Relaxed structures: P4/nmm WO3(001) on Fd-3m Ca2Ta2O7(100)

2 cells of WO3(001) on 1 of Ca2Ta2O7(100), with [1-10] along [011]; the film is strained by −1.8% and −1.8% in the plane and +1.9% along its normal. The learned potential PET-MAD placed the film on the substrate, for up to three pairs of terminations. DFT then relaxed up to 6 Å on each side of the interface, with the rest of the substrate held and the rest of the film rigid, and the same atoms of each slab alone.

The strained slab of P4/nmm WO3(001) alone (72 O and 24 W atoms), relaxed in r2SCAN+rVV10:
96
Lattice="7.3624 0 0 0 7.3624 0 0 0 38.4" pbc="T T F"
O 1.306 1.578 7.1
O 4.987 5.259 7.1
W 1.31 1.575 8.784
W 4.991 5.256 8.784
O 6.796 1.323 9.103
O 3.184 1.832 9.096
O 5.242 3.384 9.099
O 1.056 3.452 9.101
O 3.115 5.005 9.103
O 6.865 5.513 9.096
O 1.561 7.065 9.099
O 4.737 7.133 9.101
W 4.99 1.575 9.549
W 1.308 5.256 9.549
O 1.31 1.577 11.151
O 4.991 5.258 11.151
O 4.987 1.577 11.272
O 1.306 5.258 11.272
W 1.31 1.571 12.888
W 4.992 5.252 12.888
O 6.831 1.351 13.215
O 3.148 1.813 13.218
O 1.077 3.417 13.215
O 5.22 3.418 13.211
O 3.149 5.032 13.215
O 6.829 5.494 13.218
O 1.539 7.099 13.211
O 4.758 7.099 13.215
W 4.989 1.57 13.52
W 1.308 5.251 13.52
O 1.307 1.576 15.16
O 4.988 5.258 15.16
O 4.988 1.577 15.262
O 1.307 5.258 15.262
W 1.31 1.57 16.902
W 4.991 5.251 16.902
O 6.831 1.351 17.212
O 3.148 1.813 17.214
O 1.077 3.417 17.211
O 5.22 3.418 17.207
O 3.149 5.032 17.212
O 6.829 5.494 17.214
O 1.539 7.099 17.207
O 4.758 7.099 17.211
W 4.989 1.57 17.516
W 1.308 5.251 17.516
O 1.307 1.576 19.157
O 4.988 5.258 19.157
O 4.988 1.577 19.259
O 1.307 5.258 19.259
W 1.31 1.57 20.899
W 4.991 5.251 20.899
O 6.831 1.351 21.208
O 3.148 1.813 21.211
O 1.077 3.417 21.208
O 5.22 3.418 21.204
O 3.149 5.032 21.208
O 6.829 5.494 21.211
O 1.539 7.099 21.204
O 4.758 7.099 21.208
W 4.989 1.57 21.513
W 1.308 5.251 21.513
O 1.307 1.576 23.153
O 4.988 5.258 23.153
O 4.988 1.577 23.255
O 1.307 5.258 23.255
W 1.31 1.57 24.895
W 4.991 5.251 24.895
O 6.831 1.351 25.205
O 3.148 1.813 25.207
O 1.077 3.417 25.204
O 5.22 3.418 25.2
O 3.149 5.032 25.205
O 6.829 5.494 25.207
O 1.539 7.099 25.2
O 4.758 7.099 25.204
W 4.989 1.57 25.509
W 1.308 5.251 25.509
O 1.31 1.579 27.225
O 4.988 1.578 27.25
O 1.307 5.259 27.25
O 4.991 5.26 27.225
W 1.313 1.573 28.935
W 4.994 5.254 28.935
O 6.863 1.329 29.383
O 3.118 1.825 29.385
O 1.061 3.385 29.387
O 5.238 3.446 29.376
O 3.182 5.01 29.383
O 6.8 5.507 29.385
O 1.557 7.128 29.376
O 4.742 7.067 29.387
W 4.993 1.572 29.695
W 1.312 5.253 29.695
O 4.993 1.584 31.377
O 1.312 5.265 31.377
